Relaxed point defects in MgB2C2 (Cmce)

Each is one defect in a periodic cell, named by the atoms that it adds and removes. Nearby atoms may have rearranged, and its site needn't be the most stable one. Unless it was free, the lattice is the bulk crystal's, which may come from another functional.

Be in place of one B atom (B47BeC48Mg24, charge -1), loosely relaxed in r2SCAN:
120
Lattice="-5.4406 -4.7144 7.4132 -5.4406 4.7144 -7.4132 0 -9.4288 -7.4132" pbc="T T T"
C -5.435 -5.596 -13.3
Be -5.436 -3.916 -13.217
Mg -5.443 -2.593 -11.269
Mg -5.439 -6.797 -11.059
C -6.798 -1.652 -9.469
C -4.094 -1.651 -9.466
B -5.446 -0.835 -9.464
C -5.445 0.748 -9.422
B -8.168 -5.608 -9.257
B -2.724 -5.608 -9.262
B -6.834 -3.217 -9.313
B -4.057 -3.217 -9.31
B -6.838 -7.933 -9.21
B -4.052 -7.933 -9.214
C -6.799 -6.367 -9.054
C -4.093 -6.366 -9.06
B -5.446 -5.549 -9.066
C -5.446 -3.967 -9.112
Mg -5.439 -2.095 -7.499
Mg -9.255 -9.421 -7.398
Mg -1.625 -9.417 -7.396
Mg -7.098 -4.714 -7.403
Mg -3.784 -4.718 -7.403
Mg -5.442 -7.339 -7.308
Mg -5.442 2.083 -7.338
C -9.449 -7.723 -5.831
C -1.423 -7.722 -5.825
B -5.437 -3.873 -5.755
C -6.785 -3.053 -5.76
C -4.088 -3.054 -5.767
C -5.437 -5.453 -5.704
C -8.159 -10.114 -5.577
C -2.715 -10.114 -5.574
B -8.138 -8.51 -5.582
B -2.733 -8.509 -5.578
B -9.453 -6.195 -5.609
B -1.42 -6.193 -5.605
B -2.726 -3.806 -5.55
B -6.828 -1.493 -5.597
B -4.045 -1.495 -5.602
C -8.161 -0.69 -5.561
C -2.713 -0.69 -5.56
B -6.829 3.178 -5.562
B -4.043 3.174 -5.56
B -6.822 -6.199 -5.496
B -4.052 -6.198 -5.492
C -8.137 -5.37 -5.529
C -2.737 -5.369 -5.527
B -8.147 -3.805 -5.546
C -5.435 -10.177 -5.392
C -5.435 -0.755 -5.4
B -5.435 -8.59 -5.335
C -6.773 -7.77 -5.324
C -4.096 -7.768 -5.321
B -5.437 0.821 -5.342
C -6.799 1.624 -5.317
C -4.073 1.621 -5.313
Mg -5.441 -2.62 -3.787
Mg -7.115 -9.427 -3.713
Mg -3.767 -9.433 -3.714
Mg -9.237 -4.717 -3.71
Mg -1.645 -4.711 -3.708
Mg -7.098 0.002 -3.697
Mg -3.783 -0.005 -3.698
Mg -5.44 -6.819 -3.607
C -6.801 -11.078 -2.059
C -4.092 -11.077 -2.053
C -6.799 -1.649 -2.051
B -5.446 -10.263 -2.041
C -5.446 -8.68 -1.985
C -4.092 -1.649 -2.045
B -5.446 -0.832 -2.035
C -5.445 0.747 -1.978
B -6.836 -12.646 -1.913
B -4.055 -12.646 -1.91
B -2.724 -5.607 -1.853
C -8.165 -4.03 -1.854
C -2.726 -4.03 -1.853
B -6.837 -3.214 -1.893
B -4.053 -3.215 -1.889
B -8.17 -0.891 -1.855
C -8.168 0.685 -1.853
C -2.723 0.684 -1.852
C -8.168 -8.744 -1.847
C -2.724 -8.745 -1.847
B -6.838 -7.932 -1.801
B -4.053 -7.933 -1.805
B -8.167 -5.607 -1.85
B -9.493 -3.213 -1.825
B -1.397 -3.214 -1.821
B -2.721 -0.891 -1.85
B -5.445 -5.547 -1.654
C -5.446 -3.966 -1.701
C -1.355 -1.65 -1.676
C -9.536 -1.649 -1.682
C -6.799 -6.365 -1.645
C -4.092 -6.364 -1.649
Mg -5.438 -2.086 -0.072
Mg -5.439 -11.535 -0.044
Mg -7.096 -4.707 0.004
Mg -3.786 -4.71 0.005
Mg -5.442 -7.338 0.088
C -5.436 -5.464 1.687
B -5.437 -3.882 1.658
C -6.786 -3.065 1.658
C -4.085 -3.065 1.65
B -6.833 -1.492 1.818
B -4.039 -1.493 1.814
B -6.827 -6.214 1.884
B -4.047 -6.215 1.888
B -8.147 -3.832 1.873
B -2.724 -3.832 1.868
C -5.435 -10.168 2.014
B -5.437 -8.597 2.048
C -6.789 -7.773 2.052
C -4.083 -7.774 2.057
Mg -5.442 -2.615 3.62
Mg -5.44 -6.803 3.776
B -5.445 -5.545 5.721
C -5.446 -3.969 5.652

Be in place of one B atom (B47BeC48Mg24, charge +1), loosely relaxed in r2SCAN:
120
Lattice="-5.4406 -4.7144 7.4132 -5.4406 4.7144 -7.4132 0 -9.4288 -7.4132" pbc="T T T"
C -5.388 -5.608 -13.243
Be -5.506 -3.937 -13.186
Mg -5.441 -2.579 -11.2
Mg -5.434 -6.811 -11.025
C -6.793 -1.649 -9.468
C -4.09 -1.648 -9.467
B -5.44 -0.828 -9.463
C -5.441 0.754 -9.431
B -8.159 -5.607 -9.263
B -2.72 -5.608 -9.258
B -6.832 -3.216 -9.305
B -4.046 -3.215 -9.302
B -6.834 -7.931 -9.223
B -4.045 -7.931 -9.233
C -6.792 -6.365 -9.065
C -4.088 -6.365 -9.06
B -5.439 -5.546 -9.066
C -5.44 -3.962 -9.1
Mg -5.438 -2.092 -7.505
Mg -7.091 -4.713 -7.424
Mg -3.785 -4.71 -7.412
Mg -5.431 2.07 -7.364
Mg -5.436 -7.344 -7.336
C -9.435 -7.729 -5.767
C -1.415 -7.702 -5.833
C -4.099 -3.057 -5.765
C -5.452 -5.459 -5.689
B -5.454 -3.875 -5.743
C -6.796 -3.068 -5.747
C -2.707 -10.104 -5.574
B -8.158 -8.544 -5.554
B -9.518 -6.195 -5.579
B -1.445 -6.18 -5.615
C -8.154 -5.391 -5.567
B -8.182 -3.806 -5.569
B -2.736 -3.796 -5.551
B -6.843 -1.494 -5.597
B -4.054 -1.493 -5.606
C -8.153 -0.682 -5.554
C -2.713 -0.696 -5.569
B -6.837 3.212 -5.563
C -8.144 -10.126 -5.541
B -2.734 -8.506 -5.542
B -6.844 -6.215 -5.522
B -4.065 -6.198 -5.493
C -2.75 -5.361 -5.531
B -4.036 3.166 -5.521
C -5.429 -10.174 -5.416
B -5.438 -8.592 -5.36
C -6.777 -7.781 -5.372
C -5.439 -0.763 -5.408
B -5.437 0.826 -5.37
C -4.063 1.605 -5.353
C -4.097 -7.763 -5.32
C -6.774 1.628 -5.35
Mg -5.436 -2.633 -3.772
Mg -7.086 -9.43 -3.685
Mg -3.792 -9.426 -3.696
Mg -9.234 -4.705 -3.694
Mg -1.658 -4.705 -3.697
Mg -7.092 -0.005 -3.688
Mg -3.78 -0.015 -3.702
Mg -5.445 -6.808 -3.602
C -6.794 -11.078 -2.053
C -4.086 -11.077 -2.053
C -6.792 -1.65 -2.051
C -4.089 -1.651 -2.055
B -5.44 -0.831 -2.05
B -5.438 -10.263 -2.047
C -5.441 -8.678 -2.009
C -5.441 0.752 -2.012
B -6.831 -12.644 -1.906
B -4.045 -12.644 -1.891
C -2.721 -8.743 -1.852
B -8.162 -5.607 -1.852
C -8.16 -4.029 -1.856
B -6.833 -3.215 -1.89
B -4.047 -3.216 -1.884
B -2.72 -0.895 -1.864
C -2.719 0.685 -1.87
C -8.161 -8.744 -1.846
B -6.833 -7.929 -1.808
B -4.047 -7.928 -1.814
B -2.717 -5.607 -1.846
C -2.721 -4.029 -1.847
B -9.486 -3.211 -1.828
B -1.394 -3.212 -1.821
B -8.16 -0.894 -1.85
C -8.162 0.684 -1.847
C -6.794 -6.363 -1.65
B -5.439 -5.546 -1.651
C -5.441 -3.964 -1.691
C -9.53 -1.648 -1.668
C -1.353 -1.648 -1.671
C -4.086 -6.363 -1.647
Mg -5.457 -11.534 -0.078
Mg -5.441 -2.093 -0.091
Mg -7.09 -4.712 -0.007
Mg -3.784 -4.713 -0.001
Mg -9.236 -0.005 0
Mg -1.671 0.013 -0.03
Mg -5.44 -7.338 0.07
C -5.434 -5.459 1.706
B -5.433 -3.879 1.665
C -6.78 -3.07 1.664
C -4.08 -3.058 1.655
B -6.823 -1.501 1.82
B -4.042 -1.489 1.802
B -6.829 -6.212 1.883
B -4.054 -6.199 1.903
B -8.143 -3.839 1.857
B -2.727 -3.809 1.864
C -5.448 -10.164 2.014
B -5.455 -8.589 2.035
C -6.794 -7.771 2.04
C -4.09 -7.773 2.043
Mg -5.425 -2.636 3.635
Mg -5.45 -6.793 3.79
B -5.44 -5.545 5.741
C -5.441 -3.964 5.697
